Relaxed surfaces of AgBaTbTe3 (Cmcm)

Miller indices refer to the conventional cell with roughly a = 4.5 Å, b = 15.1 Å, c = 11.5 Å. A slab's termination, or an adsorbate's site, needn't be the most stable one. Unless it was free, the lattice is the bulk crystal's, which may come from another functional.

A (130) slab with H2O added as an adsorbate (Ag6Ba6H2OTb6Te18), relaxed in r2SCAN with the first 19 atoms held:
39
Lattice="10.1689 0 0 0 11.5055 0 0 0 25.2918" pbc="T T F"
Te 3.131 8.629 7.116
Ag 5.846 8.629 7.089
Ba 9.814 8.629 7.321
Te 7.118 6.317 7.698
Te 7.118 10.941 7.698
Tb 4.111 5.819 8.211
Tb 4.111 11.439 8.211
Te 1.048 0.566 8.326
Te 1.048 5.187 8.326
Te 4.979 2.876 8.546
Ba 8.518 2.876 8.765
Ag 2.279 2.876 9.336
Ag 2.942 8.629 10.02
Ba 6.87 8.629 10.504
Te 0.186 8.629 10.589
Te 4.149 6.357 11.105
Te 4.149 10.902 11.105
Tb 1.083 0 11.396
Tb 1.083 5.753 11.396
Te 8.187 5.075 11.536
Te 8.197 0.676 11.567
Te 1.925 2.88 12.114
Ba 5.387 2.853 12.064
Ag 9.333 2.874 12.913
Ag 10.036 8.656 13.438
Ba 3.781 8.617 13.977
Te 7.313 8.624 14.144
Tb 8.166 5.674 14.439
Te 1.067 6.326 14.449
Te 1.114 10.953 14.452
Tb 8.242 0.114 14.571
Te 5.148 0.593 14.996
Te 5.177 5.194 14.971
Ba 2.484 2.915 15.374
Ag 6.452 2.885 15.574
Te 9.163 2.944 15.719
H 7.78 9.881 16.734
O 7.916 10.835 16.851
H 7.026 11.188 17.027
